Li6OTe2 (Fm-3m)

Li6OTe2 was derived from Cs6OTe2 (Fm-3m; itself a constructed crystal) by replacing Cs by Li.

How was it computed?
Structure relaxed by HSE06 in the program VASP. Also run on that structure: G0W0@HSE06 (VASP). Relaxed separately: r2SCAN (VASP).

Computing times, on virtual CPUs of a shared Intel Xeon server
Method | k-points | One run
HSE06 (VASP) | 4×4×4 | 3.9 min on 6 CPUs
r2SCAN (VASP) | 5×5×5 | 2.1 min on 1 CPU
LAK (VASP) | 5×5×5 | 11 min on 1 CPU
DD-RSH-CAM (VASP) | 3×3×3 | 2.4 min on 1 CPU
G0W0@HSE06 (VASP) | 2×2×2 | 4.5 min on 6 CPUs
evGW0@PBEsol (VASP) | 2×2×2 | 5 min on 2 CPUs
One run is the wall time to compute the 9-atom cell from scratch, at fixed geometry with those k-points, plus any analysis of its bands, orbitals and charges, which differs between methods. One run of DD-RSH-CAM (VASP) leaves out the run for its permittivity. Semilocal runs correct the energies, forces and stresses of HSE06 (VASP) for a coarse k-mesh, and a single run's time leaves them out.

The G0W0@HSE06 gap is rough, as its basis and k-mesh aren't fully converged. Spin-orbit coupling is left out of the properties listed below, though the crystal holds Te.

What does the calculation predict?
Property | Method and value
Band gap (eV) | HSE06 gives 1.86, G0W0@HSE06 gives 2.29, r2SCAN gives 1.74
Formation energy (eV/atom) | HSE06 gives −1.349, r2SCAN gives −1.413
Volume per atom (Å³) | HSE06 gives 17.34, r2SCAN gives 17.51
Harmonic-mean electron mass (m_e) | r2SCAN gives 0.392
Harmonic-mean hole mass (m_e) | r2SCAN gives 0.40

In HSE06 the gap is indirect; the valence edge is mainly Te p. The self-consistent evGW0@PBEsol in the program VASP gives a band gap of 2.06 eV. PBEsol in the program VASP disagrees on the band gap, giving 1.09 eV.

What is known of its stability?
At 0 K, PBEsol in the program VASP finds no imaginary vibration at the zone centre.

Where are the atoms?
The crystal is cubic (Fm-3m). Its primitive cell in fractional coordinates:
a, b, c = 6.044, 6.044, 6.044 Å; α, β, γ = 60°, 60°, 60°
O 0 0 0
Te 0.25 0.25 0.25
Te 0.75 0.75 0.75
Li 0.7838 0.2162 0.2162
Li 0.2162 0.7838 0.7838
Li 0.2162 0.7838 0.2162
Li 0.7838 0.2162 0.7838
Li 0.2162 0.2162 0.7838
Li 0.7838 0.7838 0.2162